Relaxed crystal structures

Cu4VO5 (P1), relaxed in r2SCAN:
{"group": "P1", "cell": {"a": 4.321, "b": 5.586, "c": 5.692, "alpha": 82.1, "beta": 69.07, "gamma": 67.97}, "sites": [["Cu", "1a", 0, 0, 0], ["Cu", "1a", 0.114, 0.5317, 0.2273], ["Cu", "1a", 0.3066, 0.8948, 0.3554], ["Cu", "1a", 0.644, 0.6598, 0.8802], ["V", "1a", 0.51, 0.2706, 0.6202], ["O", "1a", 0.1685, 0.2666, 0.8939], ["O", "1a", 0.4083, 0.2562, 0.3552], ["O", "1a", 0.5848, 0.5548, 0.6121], ["O", "1a", 0.7591, 0.7713, 0.1184], ["O", "1a", 0.877, 0.0009, 0.6181]]}

V4O5 (I4/m), relaxed in r2SCAN:
{"group": "I4/m", "cell": {"a": 6.542, "c": 4.186}, "sites": [["V", "8h", 0.2142, 0.3939, 0], ["O", "8h", 0.3165, 0.0974, 0], ["O", "2b", 0, 0, 0.5]]}

V13O16 (Fmm2), relaxed in SCAN:
{"group": "Fmm2", "cell": {"a": 8.288, "b": 12.075, "c": 11.53}, "sites": [["V", "4a", 0, 0, 0], ["V", "4a", 0, 0, 0.2637], ["V", "4a", 0, 0, 0.5286], ["V", "8c", 0, 0.2495, 0.7555], ["V", "16e", 0.2357, 0.1273, 0.9006], ["V", "16e", 0.2441, 0.1274, 0.6427], ["O", "8b", 0.25, 0.25, 0.016], ["O", "8b", 0.25, 0.25, 0.2716], ["O", "8c", 0, 0.1148, 0.3862], ["O", "8c", 0, 0.1162, 0.1388], ["O", "8c", 0, 0.1234, 0.6376], ["O", "8c", 0, 0.1337, 0.8831], ["O", "8d", 0.2458, 0, 0.2708], ["O", "8d", 0.2497, 0, 0.5201]]}

VO (R-3), relaxed in r2SCAN:
{"group": "R-3", "cell": {"a": 7.722, "c": 7.173}, "sites": [["V", "18f", 0.1585, 0.4449, 0.9996], ["O", "18f", 0.1268, 0.4107, 0.5007]]}
